Relaxed point defects in NbGeSb (P4/nmm)

Each is one defect in a periodic cell, named by the atoms that it adds and removes. Nearby atoms may have rearranged, and its site needn't be the most stable one. Unless it was free, the lattice is the bulk crystal's, which may come from another functional.

One interstitial Si atom (Ge24Nb24Sb24Si), relaxed in r2SCAN with the lattice free:
73
Lattice="7.5133 0 8.2588 0 0 -16.5176 0 11.261 0" pbc="T T T"
Nb 0.94 0.936 -14.584
Nb 0.94 4.694 -14.489
Nb 0.94 8.44 -14.489
Sb 2.823 2.842 -13.368
Sb 2.823 10.291 -13.368
Sb 2.811 6.567 -13.328
Sb 0.94 0.936 -11.8
Sb 0.94 4.7 -11.426
Sb 0.94 8.434 -11.426
Nb 2.762 2.765 -10.254
Nb 2.818 6.567 -10.282
Nb 2.762 10.369 -10.254
Si 0.94 0.936 -9.309
Ge 6.58 0.936 -8.288
Ge 4.735 2.846 -8.259
Ge 6.595 4.701 -8.266
Ge 4.728 6.567 -8.258
Ge 6.595 8.433 -8.266
Ge 4.735 10.288 -8.259
Ge 2.848 4.727 -8.25
Ge 0.94 6.567 -8.235
Ge 2.848 8.407 -8.25
Ge 3.025 0.936 -8.143
Ge 0.94 3.018 -8.136
Ge 0.94 10.116 -8.136
Nb 0.94 0.936 -6.297
Nb 4.746 0.936 -6.188
Nb 0.94 4.733 -6.178
Nb 4.699 4.696 -6.232
Nb 0.94 8.401 -6.178
Nb 4.699 8.438 -6.232
Sb 2.82 2.815 -5.068
Sb 6.571 2.842 -5.109
Sb 6.583 6.567 -5.069
Sb 2.82 10.318 -5.068
Sb 6.571 10.291 -5.109
Sb 2.842 6.567 -5.039
Sb 0.94 0.936 -3.192
Sb 4.703 0.936 -3.165
Sb 0.94 4.698 -3.179
Sb 4.71 4.683 -3.178
Sb 0.94 8.436 -3.179
Sb 4.71 8.451 -3.178
Nb 2.823 2.816 -2.04
Nb 6.632 2.765 -1.995
Nb 2.821 6.567 -2.026
Nb 6.576 6.567 -2.024
Nb 2.823 10.318 -2.04
Nb 6.632 10.369 -1.995
Ge 2.814 0.936 -0.029
Ge 0.94 2.821 -0.032
Ge 4.659 2.846 0
Ge 2.799 4.701 -0.007
Ge 6.546 4.727 0.009
Ge 0.94 6.567 -0.006
Ge 4.666 6.567 0.001
Ge 2.799 8.433 -0.007
Ge 6.546 8.407 0.009
Ge 0.94 10.313 -0.032
Ge 4.659 10.288 0
Ge 6.369 0.936 0.116
Nb 4.695 4.696 2.027
Nb 4.695 8.438 2.027
Nb 4.647 0.936 2.071
Sb 6.574 2.815 3.191
Sb 6.552 6.567 3.22
Sb 6.574 10.318 3.191
Sb 4.691 0.936 5.094
Sb 4.684 4.683 5.081
Sb 4.684 8.451 5.081
Nb 6.571 2.816 6.219
Nb 6.573 6.567 6.233
Nb 6.571 10.318 6.219
